Relaxed structures: I-4 Ni3P(101) on P-31m CaSb2O6(11-20)

2 cells of Ni3P(101) on 2 of CaSb2O6(11-20), with [010] along [1-100]; the film is strained by +2.9% and +1.4% in the plane and −2.2% along its normal. The learned potential PET-MAD placed the film on the substrate, for up to three pairs of terminations. DFT then relaxed up to 6 Å on each side of the interface, with the rest of the substrate held and the rest of the film rigid, and the same atoms of each slab alone.

The strained slab of I-4 Ni3P(101) alone (72 Ni and 24 P atoms), relaxed in r2SCAN+rVV10:
96
Lattice="0 9.0983 0 -9.9787 0 0 0 0 24" pbc="T T F"
Ni -8.957 0.553 6.633
Ni -3.967 5.102 6.633
Ni -4.455 2.473 6.973
Ni -9.445 7.023 6.973
P -2.6 3.568 7.185
P -7.589 8.117 7.185
Ni -6.644 1.058 7.646
Ni -8.613 2.837 7.646
Ni -6.262 3.854 7.568
Ni -1.655 5.607 7.645
Ni -3.624 7.386 7.646
Ni -1.273 8.404 7.568
P -4.422 0.437 7.713
P -9.412 4.987 7.713
P -0.313 1.262 8.089
P -5.302 5.811 8.088
Ni -2.52 1.549 8.162
Ni -7.509 6.098 8.161
Ni -0.849 3.418 8.574
Ni -5.838 7.967 8.574
Ni -3.875 4.142 8.874
Ni -8.864 8.692 8.875
P -7.07 2.627 9.154
P -2.081 7.175 9.154
Ni -4.972 2.017 9.334
Ni -9.962 6.567 9.335
Ni -8.642 4.311 9.741
Ni -3.652 8.859 9.741
Ni -1.169 0.16 9.876
Ni -6.159 4.709 9.876
Ni -9.172 1.912 10.005
Ni -4.183 6.461 10.004
Ni -7.056 0.543 10.213
Ni -2.067 5.092 10.213
Ni -2.531 2.444 10.454
Ni -7.52 6.993 10.453
P -0.613 3.537 10.833
P -5.602 8.086 10.833
Ni -4.347 3.801 11.289
Ni -9.336 8.35 11.289
Ni -6.804 2.789 11.372
Ni -1.814 7.339 11.372
Ni -4.796 1.054 11.528
Ni -9.785 5.604 11.528
P -2.599 0.525 11.586
P -7.589 5.074 11.586
P -8.373 1.137 11.942
P -3.383 5.686 11.942
Ni -0.68 1.564 11.973
Ni -5.67 6.113 11.973
Ni -8.973 3.382 12.412
Ni -3.984 7.932 12.412
Ni -1.891 4.103 12.537
Ni -6.88 8.652 12.537
P -5.205 2.669 12.949
P -0.215 7.218 12.949
Ni -3.077 2.082 13.108
Ni -8.066 6.631 13.108
Ni -6.79 4.308 13.52
Ni -1.801 8.857 13.52
Ni -9.281 0.117 13.647
Ni -4.292 4.666 13.647
Ni -7.273 1.871 13.739
Ni -2.284 6.42 13.739
Ni -5.155 0.533 13.985
Ni -0.165 5.082 13.985
Ni -0.617 2.409 14.234
Ni -5.606 6.958 14.234
P -8.678 3.52 14.663
P -3.689 8.069 14.663
Ni -2.444 3.776 15.021
Ni -7.433 8.325 15.021
Ni -4.805 2.744 15.072
Ni -9.794 7.294 15.072
P -0.722 0.498 15.386
Ni -2.956 1.026 15.378
P -5.711 5.047 15.386
Ni -7.945 5.575 15.378
P -6.486 1.141 15.719
P -1.497 5.69 15.719
Ni -8.742 1.563 15.777
Ni -3.753 6.112 15.777
Ni -6.967 3.315 16.036
Ni -1.977 7.864 16.036
Ni -0.007 4.087 16.253
Ni -4.997 8.636 16.253
Ni -1.182 2.107 16.73
Ni -6.171 6.657 16.73
P -3.248 2.655 16.884
P -8.238 7.204 16.884
Ni -4.725 4.225 17.071
Ni -9.714 8.774 17.071
Ni -5.161 1.74 17.271
Ni -2.246 4.538 17.334
Ni -0.172 6.289 17.271
Ni -7.235 9.087 17.334
